Relaxed structures: Tl4Br3At

In Tl4Br3At, one Tl atom in 16 (next to 2 At and 4 Br) was replaced by Cd, In or Pb. All runs used one cell of 32 atoms, in which the atoms and the lattice relaxed.

Tl4Br3At (Cmmm), relaxed in r2SCAN:
{"group": "Cmmm", "cell": {"a": 9.603, "b": 13.627, "c": 4.83}, "sites": [["At", "2c", 0, 0.5, 0.5], ["Br", "2d", 0, 0, 0.5], ["Br", "4e", 0.25, 0.25, 0], ["Tl", "4g", 0.2345, 0, 0], ["Tl", "4j", 0, 0.2427, 0.5]]}

Tl4Br3At (Cmmm), relaxed in PBEsol:
{"group": "Cmmm", "cell": {"a": 9.422, "b": 13.358, "c": 4.725}, "sites": [["At", "2c", 0, 0.5, 0.5], ["Br", "2d", 0, 0, 0.5], ["Br", "4e", 0.25, 0.25, 0], ["Tl", "4g", 0.2349, 0, 0], ["Tl", "4j", 0, 0.2429, 0.5]]}

Cd substituting for Tl (next to 2 At and 4 Br) in Tl4Br3At (Cmmm), 1 in 16, spin-polarized, relaxed in r2SCAN:
{"group": "Fmm2", "cell": {"a": 9.615, "b": 27.202, "c": 19.065}, "sites": [["At", "8b", 0.25, 0.25, 0.0001], ["At", "8d", 0.2361, 0, 0.2458], ["Br", "8b", 0.25, 0.25, 0.25], ["Br", "8c", 0, 0.1226, 0.1244], ["Br", "8c", 0, 0.1238, 0.3748], ["Br", "8c", 0, 0.1248, 0.625], ["Br", "8c", 0, 0.1249, 0.8742], ["Br", "8d", 0.2315, 0, 0.0055], ["Cd", "4a", 0, 0, 0.1186], ["Tl", "4a", 0, 0, 0.3883], ["Tl", "4a", 0, 0, 0.6172], ["Tl", "4a", 0, 0, 0.8769], ["Tl", "8c", 0, 0.2484, 0.1327], ["Tl", "8c", 0, 0.2495, 0.3672], ["Tl", "16e", 0.2479, 0.1209, 0.0005], ["Tl", "16e", 0.2494, 0.1285, 0.2494]]}

Cd substituting for Tl (next to 2 At and 4 Br) in Tl4Br3At (Cmmm), 1 in 16, spin-polarized, relaxed in PBEsol:
{"group": "Fmm2", "cell": {"a": 9.378, "b": 26.648, "c": 18.736}, "sites": [["At", "8b", 0.25, 0.25, 0.4997], ["At", "8d", 0.2309, 0, 0.7545], ["Br", "8b", 0.25, 0.25, 0.2502], ["Br", "8c", 0, 0.1221, 0.8755], ["Br", "8c", 0, 0.1238, 0.625], ["Br", "8c", 0, 0.1249, 0.1259], ["Br", "8c", 0, 0.1249, 0.375], ["Br", "8d", 0.2289, 0, 0.9939], ["Cd", "4a", 0, 0, 0.883], ["Tl", "4a", 0, 0, 0.1274], ["Tl", "4a", 0, 0, 0.3816], ["Tl", "4a", 0, 0, 0.6081], ["Tl", "8c", 0, 0.2475, 0.8674], ["Tl", "8c", 0, 0.2495, 0.6327], ["Tl", "16e", 0.2483, 0.1209, 0.9997], ["Tl", "16e", 0.2496, 0.1284, 0.7504]]}

In substituting for Tl (next to 2 At and 4 Br) in Tl4Br3At (Cmmm), 1 in 16, relaxed in r2SCAN:
{"group": "Fmm2", "cell": {"a": 9.658, "b": 27.266, "c": 19.178}, "sites": [["At", "8b", 0.25, 0.25, 0.0002], ["At", "8d", 0.2481, 0, 0.2489], ["Br", "8b", 0.25, 0.25, 0.25], ["Br", "8c", 0, 0.1246, 0.1252], ["Br", "8c", 0, 0.1249, 0.3752], ["Br", "8c", 0, 0.125, 0.875], ["Br", "8c", 0, 0.125, 0.6251], ["Br", "8d", 0.2489, 0, 0], ["In", "4a", 0, 0, 0.1175], ["Tl", "4a", 0, 0, 0.3833], ["Tl", "4a", 0, 0, 0.6169], ["Tl", "4a", 0, 0, 0.8816], ["Tl", "8c", 0, 0.2496, 0.1328], ["Tl", "8c", 0, 0.2499, 0.3674], ["Tl", "16e", 0.2497, 0.1213, 0.0003], ["Tl", "16e", 0.2499, 0.1287, 0.75]]}

In substituting for Tl (next to 2 At and 4 Br) in Tl4Br3At (Cmmm), 1 in 16, relaxed in PBEsol:
{"group": "Fmm2", "cell": {"a": 9.441, "b": 26.68, "c": 18.823}, "sites": [["At", "8b", 0.25, 0.25, 0.0001], ["At", "8d", 0.2483, 0, 0.2496], ["Br", "8b", 0.25, 0.25, 0.25], ["Br", "8c", 0, 0.1244, 0.125], ["Br", "8c", 0, 0.1249, 0.3751], ["Br", "8c", 0, 0.125, 0.8749], ["Br", "8c", 0, 0.1251, 0.625], ["Br", "8d", 0.2487, 0, 0.0003], ["In", "4a", 0, 0, 0.1172], ["Tl", "4a", 0, 0, 0.3836], ["Tl", "4a", 0, 0, 0.6175], ["Tl", "4a", 0, 0, 0.8813], ["Tl", "8c", 0, 0.2495, 0.1326], ["Tl", "8c", 0, 0.2499, 0.3675], ["Tl", "16e", 0.2499, 0.1285, 0.75], ["Tl", "16e", 0.2499, 0.1214, 0]]}

Pb substituting for Tl (next to 2 At and 4 Br) in Tl4Br3At (Cmmm), 1 in 16, relaxed in r2SCAN:
{"group": "Fmm2", "cell": {"a": 9.508, "b": 27.197, "c": 19.401}, "sites": [["At", "8b", 0.25, 0.25, 0.0011], ["At", "8d", 0.2386, 0, 0.2505], ["Br", "8b", 0.25, 0.25, 0.2501], ["Br", "8c", 0, 0.1142, 0.1221], ["Br", "8c", 0, 0.1242, 0.3724], ["Br", "8c", 0, 0.1249, 0.8726], ["Br", "8c", 0, 0.1268, 0.6233], ["Br", "8d", 0.2291, 0, 0.0092], ["Pb", "4a", 0, 0, 0.1226], ["Tl", "4a", 0, 0, 0.3917], ["Tl", "4a", 0, 0, 0.6195], ["Tl", "4a", 0, 0, 0.8806], ["Tl", "8c", 0, 0.2496, 0.3675], ["Tl", "8c", 0, 0.2498, 0.133], ["Tl", "16e", 0.2473, 0.1215, 0.4963], ["Tl", "16e", 0.2478, 0.1292, 0.7492]]}

Pb substituting for Tl (next to 2 At and 4 Br) in Tl4Br3At (Cmmm), 1 in 16, relaxed in PBEsol:
{"group": "Fmm2", "cell": {"a": 9.409, "b": 26.663, "c": 18.812}, "sites": [["At", "8b", 0.25, 0.25, 0.4997], ["At", "8d", 0.2393, 0, 0.7506], ["Br", "8b", 0.25, 0.25, 0.2503], ["Br", "8c", 0, 0.1154, 0.8768], ["Br", "8c", 0, 0.1241, 0.6268], ["Br", "8c", 0, 0.1247, 0.1263], ["Br", "8c", 0, 0.1265, 0.3758], ["Br", "8d", 0.2321, 0, 0.9929], ["Pb", "4a", 0, 0, 0.8791], ["Tl", "4a", 0, 0, 0.1204], ["Tl", "4a", 0, 0, 0.3813], ["Tl", "4a", 0, 0, 0.6099], ["Tl", "8c", 0, 0.2497, 0.8675], ["Tl", "8c", 0, 0.2497, 0.6327], ["Tl", "16e", 0.2471, 0.1219, 0.5025], ["Tl", "16e", 0.2476, 0.1293, 0.2501]]}
